Relaxed structures from a DFT study of an O vacancy near the interface of amorphous ZrO2 on amorphous SiO2

They can include metastable forms and reference structures, such as a clean host or a free molecule. Learned potentials proposed many of the starting structures, and made any amorphous part.

A periodic cell (O299Si70Zr80, charge +2), relaxed in HSE06:
449
Lattice="11 11 0 -11 11 0 0 0 24.5741" pbc="T T T"
Zr -3.035 18.399 0.024
Zr -2.938 7.402 0.099
O 7.079 14.735 0.097
Si -2.868 13.417 0.243
Si 8.013 13.397 0.192
O -3.85 14.721 0.15
Zr 3.297 10.74 0.279
Zr -7.702 10.789 0.29
O 1.345 14.071 0.446
O 0.824 8.633 0.504
O 1.209 3.283 0.601
O 0.832 19.803 0.567
Zr -6.651 7.604 0.893
O 7.035 12.273 0.887
Zr 4.319 7.582 0.972
O -3.813 12.278 0.988
O -1.701 2.817 1.128
O -1.554 13.848 1.138
Zr -0.384 4.647 1.177
O -4.748 8.033 1.234
O 6.205 8.074 1.183
Zr -0.181 10.249 1.225
O -1.888 19.825 1.152
O 1.553 11.331 1.31
Zr 0.008 15.457 1.304
O -1.951 8.753 1.422
Zr 7.303 10.109 1.381
O -9.373 11.318 1.361
Zr -0.221 21.425 1.375
O -2.276 5.857 1.459
Zr -3.672 10.132 1.525
O -2.492 17.223 1.752
O -6.999 11.918 1.943
O 3.959 11.877 1.939
O -7.586 9.291 1.977
O 3.434 9.284 1.997
O 8.984 11.189 2.038
O -1.789 11.179 2.085
Zr -8.754 13.149 2.136
Zr 2.23 13.156 2.187
O 0.597 5.888 2.377
O 0.23 17.291 2.374
O 3.392 17.725 2.454
O 3.428 6.69 2.579
O 4.132 14.327 2.571
O -6.833 14.388 2.575
Zr 5.656 12.912 2.736
Zr -5.31 12.989 2.76
O 1.549 15.112 2.752
O 5.948 10.711 2.89
Zr -1.488 18.746 2.884
O 0.219 9.067 2.998
O -5.11 10.838 2.975
O 7.341 14 3.028
O 0.125 20.11 2.952
O 0.131 1.464 3.057
Zr -3.159 4.989 3.08
O 7.766 8.918 3.131
O -3.549 14.006 3.054
Zr -1.788 1.89 3.173
Zr -1.704 12.929 3.207
O 0.337 12.851 3.186
O -1.247 4.134 3.275
O -3.421 9.159 3.334
O -1.176 15.192 3.279
Zr -3.144 16.011 3.328
Zr 1.709 18.798 3.262
Zr 1.669 7.638 3.359
O 1.534 3.509 3.483
Zr -1.641 8.272 3.486
O -5.095 5.477 3.594
Zr -7.245 10.521 3.57
Zr 3.79 10.485 3.609
Zr 3.896 16.07 3.639
Zr 3.944 5.052 3.768
O -5.062 16.439 3.8
O -8.449 12.06 4.014
O 2.544 12.068 4.039
O -2.73 6.599 4.276
Zr 0.303 4.989 4.418
O -2.76 11.581 4.449
Zr 0.316 16.188 4.358
O -2.513 17.658 4.406
O 8.084 11.529 4.489
O -0.115 7.095 4.553
O 2.759 8.807 4.595
O -8.252 8.863 4.569
Zr 6.947 9.747 4.647
O 5.193 12.641 4.62
O 2.18 17.073 4.602
O -0.053 18.315 4.566
O 2.143 5.978 4.694
O -5.658 12.734 4.671
Zr -4.283 10.111 4.908
Zr 1.099 1.994 5.083
O 4.932 10.017 5.163
Zr 1.079 12.878 5.205
O -1.082 2.301 5.306
O -6.28 10.227 5.289
O -1.03 13.276 5.329
O 3.822 3.863 5.426
O -1.767 9.004 5.414
O 3.887 14.923 5.368
O -4.85 8.206 5.505
O -3.327 15.408 5.527
O -3.515 4.364 5.562
Zr -4.478 6.231 5.616
O 6.217 7.985 5.556
O 1.289 14.866 5.577
O 4.474 17.329 5.636
O 4.406 6.263 5.699
O 8.732 9.296 5.753
O -10.723 11.131 5.799
O 0.283 11.101 5.846
O 1.205 3.876 5.906
Zr -4.544 17.063 5.951
O -0.957 5.227 6.114
Zr 9.266 11.325 6.12
O -0.805 16.367 6.106
Zr -6.859 8.414 6.236
Zr 4.173 8.366 6.209
Zr -1.818 11.378 6.234
Zr -1.309 18.415 6.193
Zr -1.179 7.264 6.378
Zr -6.588 13.163 6.42
Zr 4.48 13.236 6.415
Zr 2.753 16.197 6.628
Zr -2.12 3.572 6.671
Zr 2.719 5.164 6.691
O -8.616 12.635 6.738
Zr -1.864 14.659 6.687
O -3.707 10.68 6.782
O 2.501 12.675 6.761
O -3.02 6.736 7.103
O 8.084 12.635 7.136
O -2.952 17.686 7.186
O 0.316 19.11 7.22
O 0.485 8.002 7.266
O -2.629 12.874 7.305
O 2.854 9.791 7.353
Zr 0.863 10.024 7.403
Zr 0.812 21.102 7.432
O -8.256 9.717 7.464
O 5.111 11.535 7.518
O 3.119 18.042 7.508
O 3.171 7.027 7.596
O -6.135 11.554 7.655
O -5.12 13.879 7.657
O 5.831 13.993 7.793
O -1.167 10.344 7.912
O 9.739 10.508 7.918
O 3.407 3.692 8.044
O -5.944 8.763 8.006
O 5.127 8.761 7.979
O 0.111 14.078 8.043
O 3.373 14.775 8.032
O 1.229 5.483 8.13
O 1.225 16.54 8.057
O -0.02 2.992 8.188
O -5.186 16.75 8.163
O -5.257 5.804 8.308
Zr -4.256 11.987 8.353
O -2.283 4.196 8.608
Zr 6.666 12.247 8.622
O -2.147 15.25 8.606
Zr 1.823 2.267 8.657
Zr 1.87 13.26 8.684
O 0.998 11.426 8.851
O -10.079 11.459 8.909
Zr 1.63 18.423 8.854
Zr -3.26 6.062 9.044
Zr 1.695 7.347 8.97
Zr 4.05 10.365 8.986
Zr -7.016 10.358 9.097
Zr -3.178 17.05 9.114
Zr -0.21 4.607 9.349
O -1.233 6.494 9.31
Zr -5.888 14.975 9.325
Zr 4.879 7.382 9.432
Zr 5.027 15.12 9.43
Zr -0.14 15.657 9.35
O -1.205 17.502 9.431
Zr -6.118 7.402 9.477
O 3.51 12.343 9.573
O 3.199 8.577 9.713
O 0.437 8.893 9.714
O -4.95 10.463 9.736
O 6.094 10.516 9.728
O -7.639 12.312 9.652
O 0.395 19.964 9.668
O -7.853 8.501 9.761
O -2.571 12.103 9.78
O 8.444 12.318 9.822
O 6.911 7.63 9.901
O -4.065 7.657 9.895
Zr -0.892 10.795 9.89
Zr 10.052 10.905 9.911
O 3.692 5.866 10.054
O -5.01 13.224 10.129
O 3.764 16.822 10.103
O 5.988 13.319 10.267
O -4.13 15.632 10.286
O 1.377 3.538 10.439
O -4.16 4.723 10.381
O 1.381 14.544 10.409
O 1.027 6.222 10.621
O 1.068 17.275 10.578
Zr -3.006 13.913 10.695
Zr -3.014 3.077 10.844
O -1.924 9.273 10.814
O 9.044 9.321 10.785
Zr -0.615 7.629 11.037
O -1.159 14.744 11.01
Zr -0.583 18.713 11.037
O -1.141 3.796 11.082
Zr -3.952 9.377 11.137
O -6.994 14.67 11.115
Zr 7.032 9.373 11.155
O -0.144 11.96 11.238
O 3.945 14.671 11.211
O -0.189 0.948 11.339
O -5.9 8.356 11.432
O 5.089 8.351 11.408
O -7.145 10.596 11.435
O 3.871 10.61 11.409
Zr 2.592 5.073 11.608
Zr -6.822 12.687 11.558
Zr 4.17 12.678 11.597
Zr 2.576 16.12 11.66
O -2.095 6.612 11.989
O -2.049 17.696 12.044
Zr 0.266 2.657 12.116
Zr 0.227 13.656 12.073
Si 4.161 9.324 12.341
O -3.626 10.891 12.315
O 7.352 10.934 12.278
Si -6.823 9.32 12.372
O 2.34 12.894 12.516
O -8.616 12.952 12.544
O -3.086 13.421 12.562
O 0.353 7.722 12.723
O 7.876 13.472 12.673
O 0.402 18.847 12.71
O -5.518 12.593 13.003
O -3.754 8.187 13.116
O 7.248 8.232 13.143
O 5.457 12.576 13.057
O 0.985 4.362 13.226
O 3.488 5.901 13.165
O -8.049 8.696 13.213
O 2.904 8.717 13.15
Si -3.962 12.197 13.19
Si 7.026 12.197 13.225
O 1.018 15.383 13.153
O 3.468 16.925 13.227
Si -2.646 7.003 13.435
O 5.214 9.746 13.538
Si -2.597 18.101 13.485
O -5.768 9.751 13.558
O 0.28 12.926 13.931
O 0.341 1.896 13.973
Si -9.125 12.447 14.039
Si 1.802 12.429 14.01
O -8.951 10.879 14.147
O 1.903 10.856 14.131
O -3.332 5.795 14.248
Si 0.037 7.544 14.291
Si -4.823 8.669 14.294
Si 6.151 8.684 14.312
Si 0.082 18.641 14.272
O -1.57 7.724 14.409
O -1.348 15.216 14.443
O -3.255 16.927 14.367
O -1.517 18.866 14.422
Si 4.321 6.052 14.54
Si 2.259 9.357 14.512
O -1.374 4.17 14.575
O -5.631 7.317 14.577
O 5.341 7.33 14.575
Si -8.666 9.374 14.566
Si 0.245 15.612 14.613
Si 4.324 17.06 14.592
Si 0.227 4.557 14.696
O -3.572 11.931 14.729
O 7.474 11.87 14.736
O -5.911 15.638 14.761
O 5.026 15.612 14.816
O 0.439 17.19 14.846
O 0.415 6.135 14.951
O 0.917 8.655 15.043
O 2.748 13.142 15.079
O -8.183 13.156 15.114
O 0.968 19.707 15.078
Si -2.671 4.791 15.348
Si -2.571 15.821 15.344
O -3.931 9.385 15.428
O 7.043 9.377 15.466
O 3.334 9.322 15.71
O -7.621 9.317 15.791
O 3.463 6.29 15.907
Si 7.707 10.824 15.925
Si -3.374 10.862 15.904
O 7.174 14.797 15.93
O -3.756 14.865 15.922
O 0.704 14.908 15.985
O 3.533 17.346 15.991
O 0.696 3.831 16.058
Si -5.373 14.947 16.131
Si 5.559 14.881 16.171
O -1.847 10.935 16.445
O 9.255 10.864 16.434
O -6.012 13.49 16.435
O 4.891 13.425 16.452
O -2.103 5.633 16.602
Si -7.545 13.008 16.589
Si 3.337 12.985 16.576
O -1.829 16.471 16.622
O 0.24 12.473 17.022
O 0.362 1.358 17.093
O -7.753 11.521 17.144
O 3.007 11.505 17.099
Si 3.339 9.942 17.203
O -4.274 11.255 17.176
O 6.899 11.271 17.235
Si 0.932 2.885 17.345
Si -7.613 9.937 17.283
Si 0.849 13.973 17.293
Si 4.165 6.198 17.372
O -5.925 15.848 17.375
O 5.035 15.769 17.437
Si 4.303 17.224 17.424
O 2.536 2.901 17.578
O -5.449 7.237 17.612
Si -1.034 11.675 17.642
O 2.448 13.921 17.555
O 5.228 7.377 17.682
Si 10.048 11.578 17.671
O 4.787 9.899 17.817
O -6.219 9.696 17.999
Si -2.061 5.707 18.206
O 2.4 9.049 18.16
O -8.652 9.146 18.234
Si -2.107 16.721 18.191
O -3.442 17.554 18.309
Si -4.82 10.344 18.371
Si 6.179 10.388 18.356
O 3.032 6.427 18.503
O 9.201 12.724 18.467
O -1.888 12.803 18.459
O 0.1 14.505 18.633
O 3.248 17.609 18.584
O 0.213 3.392 18.706
O -0.704 6.431 18.685
O 6.976 9.034 18.749
O -3.894 9.057 18.698
O -2.249 4.244 18.839
O -3.246 6.556 18.816
Si 6.407 7.52 18.779
O 10.364 10.476 18.825
O -0.65 10.571 18.763
O -0.891 17.534 18.84
Si -4.468 7.548 18.858
O -2.359 15.33 18.96
Si 2.595 7.833 19.219
Si -1.276 3.046 19.252
Si -1.355 14.115 19.257
Si 2.61 18.935 19.292
O -4.973 11.262 19.67
O 5.997 11.3 19.652
O 1.221 18.524 19.922
O 1.218 7.6 19.961
Si -0.312 7.177 20.056
Si -0.305 18.174 20.189
O 5.938 7.085 20.271
O -5.15 7.29 20.299
O -1.149 8.537 20.343
Si -1.108 10.145 20.259
O 3.658 8.283 20.367
Si 9.893 10.159 20.35
O -7.444 8.442 20.525
O -1.07 19.558 20.576
O -2.56 10.72 20.664
O 8.404 10.708 20.654
O -1.315 2.883 20.875
Si -3.963 11.469 20.892
Si 7.017 11.503 20.866
O -1.334 13.892 20.875
O 7.238 13.081 21.017
O -3.768 13.045 21.078
O -0.523 6.151 21.303
Si 4.74 7.497 21.278
Si -6.323 7.61 21.35
O -0.048 10.791 21.306
O 10.888 10.924 21.388
O -0.393 17.084 21.4
Si -2.62 2.861 21.836
O 4.012 6.211 21.935
Si -2.618 13.844 21.866
O 3.954 17.271 21.906
O -3.166 4.332 22.207
O -4.698 10.917 22.21
O 6.263 10.975 22.18
O -3.218 15.295 22.232
O 5.366 8.487 22.417
O -5.633 8.477 22.565
Si 0.476 11.251 22.747
O 1.076 12.769 22.688
O 1.012 1.89 22.818
O 1.104 7.431 22.798
Si -10.569 11.361 22.835
Si -0.301 6.564 22.851
O 2.678 15.031 22.943
O 5.248 15.232 22.88
O 1.08 18.517 22.878
O 2.598 4.115 23.022
O -5.805 15.136 23.007
Si -0.2 17.479 22.966
Si 3.899 5.112 23.132
O 1.747 10.198 23.128
Si 3.907 16.122 23.062
Si 6.06 9.743 23.159
O -9.272 10.313 23.156
Si -4.89 9.745 23.262
O -2.359 13.096 23.3
O 8.576 13.088 23.265
Si -4.272 4.642 23.352
O -1.508 7.486 23.357
Si -4.306 15.577 23.401
O -1.532 18.233 23.411
Si 2.103 13.655 23.597
Si 1.644 8.614 23.711
Si 1.973 2.812 23.755
O -4.186 6.177 23.761
O -4.277 17.124 23.764
Si 1.607 19.729 23.762
O -0.219 5.342 23.924
O 7.461 9.344 23.883
O -3.496 9.386 24.02
O -0.533 10.974 23.959
O 3.213 8.592 24.114
O -7.804 8.675 24.103
O 10.456 11.087 24.065
O 3.238 12.619 24.1
O 0.025 16.315 24.086
O -7.905 12.815 24.373
O 3.918 5.911 24.533
O -5.73 10.316 24.545
O 5.246 10.28 24.469
O 3.935 16.918 24.472

A periodic cell (O299Si70Zr80, charge +1, net moment 1 μB), relaxed in HSE06:
449
Lattice="11 11 0 -11 11 0 0 0 24.5741" pbc="T T T"
Zr -2.94 7.394 0.129
O -3.913 14.711 0.132
O 7.06 14.748 0.073
Zr -2.986 18.421 0.127
Si -2.967 13.384 0.224
Si 8.006 13.425 0.188
Zr -7.696 10.771 0.276
Zr 3.313 10.756 0.273
O 0.767 8.722 0.517
O 1.213 3.286 0.591
O 1.267 14.27 0.575
O 0.791 19.762 0.572
Zr -6.657 7.599 0.941
Zr 4.31 7.584 0.94
O 7.026 12.31 0.899
O -3.925 12.272 0.972
O -1.699 2.848 1.105
O -1.656 13.82 1.111
Zr -0.377 4.66 1.183
O 6.198 8.062 1.156
Zr -0.251 15.567 1.198
O -4.748 8.022 1.254
Zr -0.19 10.343 1.345
O -9.367 11.281 1.34
O 1.613 11.283 1.308
O -1.944 19.852 1.287
O -1.969 8.736 1.446
Zr 7.265 10.162 1.406
Zr -0.218 21.411 1.388
O -2.272 5.868 1.509
Zr -3.722 10.103 1.532
O -2.316 17.245 1.83
O -7.563 9.284 1.944
O 3.457 9.291 1.944
O -7.013 11.904 1.936
O 3.994 11.879 1.931
O -1.936 11.148 2.043
O 8.989 11.208 2
Zr -8.77 13.121 2.129
Zr 2.261 13.099 2.143
O 0.699 16.876 2.31
O 0.634 5.879 2.372
O 3.433 6.697 2.55
O 3.448 17.706 2.526
O -6.837 14.385 2.588
O 4.168 14.374 2.553
Zr -5.329 12.976 2.769
Zr 5.666 12.965 2.755
O 5.909 10.8 2.933
O 0.15 1.435 2.997
O 0.214 9.079 3.02
O -5.141 10.816 2.988
O 0.21 12.53 3.016
O -3.597 14.03 3.042
O 7.367 14.038 3.015
O 0.118 20.075 2.985
Zr -1.761 1.915 3.145
Zr -3.122 5.003 3.167
O 7.535 9.005 3.165
Zr -1.725 12.903 3.165
O -1.164 15.173 3.227
Zr -1.704 19.069 3.208
O -1.209 4.14 3.279
Zr -3.117 16.007 3.333
Zr 1.651 18.671 3.279
Zr 1.663 7.628 3.354
O -3.445 9.141 3.363
O 1.524 3.475 3.487
Zr -1.654 8.268 3.483
O 1.616 14.531 3.459
Zr -7.271 10.478 3.56
Zr 3.788 10.465 3.573
O -5.048 5.483 3.68
Zr 3.959 16.061 3.728
O -5.042 16.485 3.74
Zr 3.984 5.072 3.756
O -8.456 12.029 3.995
O 2.557 11.998 3.99
Zr 0.347 4.974 4.432
O -2.683 6.624 4.359
O -2.777 11.588 4.439
O 8.131 11.598 4.385
Zr 0.39 16.011 4.395
O -0.112 18.098 4.407
O -0.084 7.088 4.535
O -8.269 8.789 4.536
O -2.688 17.646 4.51
O 2.777 8.782 4.571
O 2.182 5.971 4.691
O -5.645 12.708 4.697
O 5.269 12.71 4.662
O 2.189 17.012 4.665
Zr 6.848 9.932 4.762
Zr -4.305 10.107 4.921
Zr 1.116 1.973 5.081
Zr 1.147 13.003 5.062
O 4.85 10.101 5.215
O -1.038 2.298 5.281
O 9.095 9.094 5.263
O -6.307 10.183 5.28
O -0.988 13.357 5.256
O 3.883 3.891 5.425
O -1.718 9.034 5.402
O 3.882 14.898 5.419
O -4.844 8.187 5.531
O -3.361 15.39 5.535
O -3.435 4.379 5.568
O 6.242 8.122 5.647
Zr -4.457 6.222 5.711
O 4.472 6.308 5.674
O -10.706 11.11 5.743
O 0.305 11.184 5.735
O 4.488 17.303 5.664
O 1.26 3.87 5.911
O 1.268 14.89 5.892
Zr -4.469 17.162 5.874
O -0.9 5.238 6.126
Zr 9.227 11.281 6.052
O -0.824 16.318 6.077
Zr -6.87 8.38 6.226
Zr 4.192 8.388 6.234
Zr -1.776 11.38 6.172
Zr -1.252 18.338 6.199
Zr -1.154 7.277 6.354
Zr -6.551 13.185 6.433
Zr 4.48 13.208 6.432
Zr -2.042 3.552 6.678
Zr 2.765 5.168 6.689
O -8.581 12.63 6.715
O 2.475 12.644 6.717
Zr -1.903 14.646 6.678
Zr 2.754 16.167 6.687
O -3.673 10.66 6.777
O -2.97 6.762 7.136
O 8.154 12.652 7.129
O 0.502 8.058 7.24
O -2.915 17.735 7.206
O 0.392 19.04 7.168
Zr 0.916 10.098 7.252
O -2.596 12.845 7.269
Zr 0.805 21.058 7.338
O 2.879 9.757 7.362
O -8.252 9.698 7.454
O 3.142 18.026 7.547
O 3.197 7.025 7.595
O -6.113 11.545 7.642
O 5.075 11.523 7.555
O -5.079 13.863 7.688
O -1.097 10.357 7.849
O 9.709 10.354 7.824
O 5.867 13.963 7.769
O 3.431 3.677 8.037
O -5.935 8.745 7.993
O 5.131 8.764 8.022
O -0.004 3.013 8.148
O 1.251 5.505 8.112
O 3.399 14.721 8.061
O 1.237 16.522 8.127
O 0.072 14.025 8.159
O -5.161 16.754 8.188
O -5.21 5.783 8.263
Zr -4.223 11.956 8.336
Zr 1.829 2.242 8.62
O -2.253 4.189 8.613
Zr 6.701 12.196 8.56
Zr 1.867 13.245 8.644
O -2.154 15.248 8.598
O 1.058 11.377 8.797
O -10.135 11.452 8.788
Zr 1.68 7.387 8.929
Zr 1.648 18.417 8.878
Zr 4.04 10.351 9.025
Zr -3.226 6.049 9.056
Zr -7.003 10.34 9.071
Zr -3.178 17.033 9.117
Zr -0.175 4.612 9.338
O -1.207 6.486 9.331
Zr -5.871 14.978 9.343
Zr 4.893 7.364 9.439
Zr 5.067 15.082 9.416
Zr -0.145 15.634 9.383
Zr -6.104 7.385 9.462
O -1.2 17.483 9.454
O -7.676 12.268 9.639
O 3.491 12.33 9.592
O 0.398 19.947 9.641
O 3.19 8.542 9.733
O -4.934 10.438 9.717
O 6.097 10.506 9.745
O -7.829 8.494 9.771
O 0.428 8.89 9.759
Zr -0.83 10.744 9.836
Zr 10.058 10.864 9.824
O -2.566 12.073 9.76
O 8.466 12.271 9.78
O -4.059 7.632 9.899
O 6.922 7.606 9.931
O 3.756 5.811 10.059
O 3.795 16.797 10.086
O -5.024 13.193 10.156
O 6.02 13.284 10.223
O -4.11 15.599 10.301
O 1.397 3.528 10.409
O -4.136 4.698 10.372
O 1.405 14.55 10.439
O 1.06 6.229 10.603
O 1.093 17.293 10.621
Zr -3.005 13.866 10.698
Zr -2.988 3.04 10.797
O -1.916 9.263 10.797
O 9.051 9.31 10.754
Zr -0.597 7.618 11.05
O -1.164 14.71 11.029
Zr -0.578 18.713 11.039
O -1.118 3.767 11.057
Zr -3.935 9.368 11.121
Zr 7.044 9.366 11.144
O -6.994 14.639 11.122
O -0.159 0.919 11.246
O -0.105 11.949 11.167
O 3.986 14.654 11.201
O -5.88 8.335 11.436
O 5.095 8.34 11.415
O -7.12 10.576 11.43
O 3.862 10.591 11.407
Zr -6.794 12.66 11.54
Zr 2.605 5.059 11.588
Zr 4.18 12.667 11.58
Zr 2.59 16.095 11.636
O -2.082 6.607 12.013
Zr 0.285 2.61 12.07
Zr 0.247 13.627 12.054
O -2.025 17.692 12.066
Si 4.165 9.31 12.342
O -3.648 10.872 12.321
O 7.382 10.908 12.291
Si -6.809 9.3 12.368
O -8.608 12.919 12.521
O 2.363 12.878 12.521
O -3.094 13.393 12.571
O 7.907 13.448 12.633
O 0.374 7.73 12.733
O 0.377 18.91 12.723
O -5.53 12.575 13.028
O 5.482 12.567 13.032
O -3.742 8.189 13.131
O 7.255 8.226 13.147
O 0.975 4.333 13.199
O 3.481 5.894 13.159
O -8.042 8.679 13.206
O 2.918 8.702 13.165
Si -3.973 12.176 13.203
Si 7.047 12.189 13.204
O 1.019 15.355 13.152
O 3.475 16.904 13.212
Si -2.634 7.01 13.453
O 5.215 9.747 13.537
Si -2.592 18.097 13.497
O -5.773 9.736 13.571
O 0.337 1.855 13.931
O 0.286 12.887 13.914
Si -9.122 12.427 14.014
Si 1.815 12.417 14.008
O 1.933 10.847 14.15
O -8.937 10.862 14.157
O -3.322 5.813 14.281
Si 0.053 7.543 14.295
Si -4.823 8.658 14.301
Si 6.152 8.682 14.305
Si 0.075 18.649 14.278
O -1.552 7.737 14.421
O -1.354 15.198 14.437
O -3.263 16.915 14.36
Si 4.316 6.052 14.53
Si 2.28 9.345 14.525
O -1.525 18.858 14.455
O -1.381 4.16 14.567
O -5.63 7.304 14.575
O 5.34 7.329 14.567
Si -8.654 9.354 14.562
Si 0.239 15.602 14.597
Si 4.323 17.048 14.576
Si 0.222 4.545 14.663
O -3.564 11.906 14.739
O 7.476 11.887 14.729
O -5.919 15.638 14.756
O 5.035 15.606 14.814
O 0.43 17.183 14.815
O 0.42 6.12 14.926
O 0.94 8.641 15.062
O -8.201 13.163 15.093
O 2.744 13.151 15.08
O 0.984 19.689 15.095
Si -2.582 15.802 15.328
Si -2.658 4.792 15.361
O -3.94 9.369 15.45
O 7.035 9.383 15.463
O 3.355 9.317 15.726
O -7.607 9.299 15.789
O 3.464 6.296 15.903
Si -3.383 10.846 15.925
Si 7.687 10.836 15.916
O -3.768 14.848 15.909
O 0.697 3.832 16.032
O 7.179 14.812 15.954
O 0.691 14.91 15.982
O 3.514 17.332 15.968
Si -5.383 14.944 16.123
Si 5.561 14.891 16.177
O 9.229 10.875 16.442
O -6.031 13.491 16.427
O -1.861 10.917 16.491
O 4.887 13.438 16.462
O -2.054 5.618 16.611
Si -7.565 13.009 16.567
Si 3.333 12.995 16.575
O -1.849 16.457 16.608
O 0.225 12.48 17.023
O 0.342 1.381 17.066
O -7.784 11.52 17.112
O 3.01 11.511 17.094
Si 3.333 9.949 17.212
O -4.295 11.253 17.186
O 6.858 11.283 17.215
Si 0.921 2.9 17.326
Si -7.633 9.939 17.271
Si 0.839 13.979 17.291
Si 4.176 6.21 17.364
O 5.029 15.787 17.435
O -5.922 15.854 17.369
Si 4.273 17.231 17.406
O 2.524 2.903 17.564
O -5.5 7.269 17.597
O 2.438 13.925 17.556
O 5.246 7.387 17.662
Si 10.03 11.614 17.656
Si -1.043 11.689 17.664
O 4.762 9.899 17.868
O -6.255 9.723 18.025
Si -2.06 5.738 18.212
O -8.681 9.145 18.21
O 2.377 9.062 18.159
Si -2.107 16.736 18.17
O -3.434 17.575 18.316
Si -4.849 10.356 18.388
Si 6.168 10.405 18.357
O 9.18 12.766 18.441
O 3.053 6.452 18.503
O -1.906 12.83 18.455
O 0.097 14.509 18.637
O 3.208 17.605 18.561
O 0.204 3.41 18.69
O -0.734 6.503 18.707
O -3.932 9.063 18.718
O 6.979 9.056 18.74
O -3.287 6.567 18.756
Si 6.41 7.542 18.772
Si -4.509 7.552 18.842
O 10.379 10.538 18.82
O -0.63 10.628 18.818
O -0.875 17.566 18.767
O -2.243 4.288 18.876
O -2.348 15.361 18.973
Si -1.283 3.07 19.249
Si 2.601 7.853 19.221
Si -1.361 14.132 19.262
Si 2.587 18.938 19.272
O 5.996 11.326 19.647
O -4.998 11.273 19.686
O 1.206 18.535 19.926
O 1.234 7.597 19.971
Si -0.307 7.222 20.083
Si -0.336 18.217 20.129
O 5.933 7.115 20.265
O -5.183 7.254 20.279
Si -1.101 10.209 20.313
Si 9.895 10.201 20.333
O 3.665 8.326 20.361
O -1.103 8.6 20.401
O -7.456 8.448 20.493
O -1.099 19.598 20.502
O 8.412 10.758 20.632
O -2.578 10.75 20.666
O -1.33 2.881 20.87
Si -3.982 11.498 20.9
Si 7.014 11.522 20.863
O -1.35 13.896 20.88
O -3.797 13.081 21.046
O 7.211 13.1 21.03
O -0.522 6.182 21.317
Si 4.735 7.524 21.275
Si -6.343 7.621 21.333
O -0.507 17.154 21.35
O -0.092 10.898 21.386
O 10.89 10.922 21.395
Si -2.634 2.876 21.835
O 3.978 6.239 21.901
Si -2.647 13.857 21.859
O 3.919 17.306 21.923
O -3.185 4.348 22.194
O -4.692 10.952 22.233
O 6.278 10.951 22.169
O -3.208 15.319 22.235
O 5.374 8.479 22.44
O -5.637 8.51 22.514
O 1.012 1.877 22.822
O 1.065 7.51 22.811
Si -10.57 11.348 22.849
Si 0.442 11.337 22.836
O 1.029 12.868 22.816
Si -0.314 6.605 22.867
O -5.793 15.199 22.947
O 5.218 15.261 22.867
Si -0.336 17.587 22.902
O 1.034 18.505 22.873
O 2.603 4.103 22.998
O 2.624 15.108 22.998
Si 3.883 5.129 23.092
Si 3.888 16.163 23.083
Si 6.091 9.735 23.172
O -9.284 10.289 23.166
O 1.732 10.284 23.153
Si -4.295 4.662 23.34
Si -4.886 9.745 23.25
O -2.437 13.072 23.281
O 8.567 13.102 23.261
O -1.543 7.499 23.356
Si -4.303 15.61 23.398
O -1.589 18.456 23.352
Si 1.978 2.807 23.75
Si 1.596 8.691 23.737
Si 2.026 13.787 23.723
O -4.201 6.193 23.758
O -4.207 17.136 23.826
Si 1.585 19.7 23.775
O -0.211 5.385 23.938
O 7.477 9.367 23.931
O -3.505 9.367 24.016
O -0.261 16.366 23.988
O -7.827 8.637 24.108
O 3.177 8.633 24.102
O -0.542 11.055 24.058
O 10.453 11.075 24.076
O 3.136 12.784 24.334
O -7.903 12.806 24.363
O 3.903 5.925 24.491
O -5.735 10.286 24.538
O 5.259 10.309 24.458
O 3.937 16.929 24.5
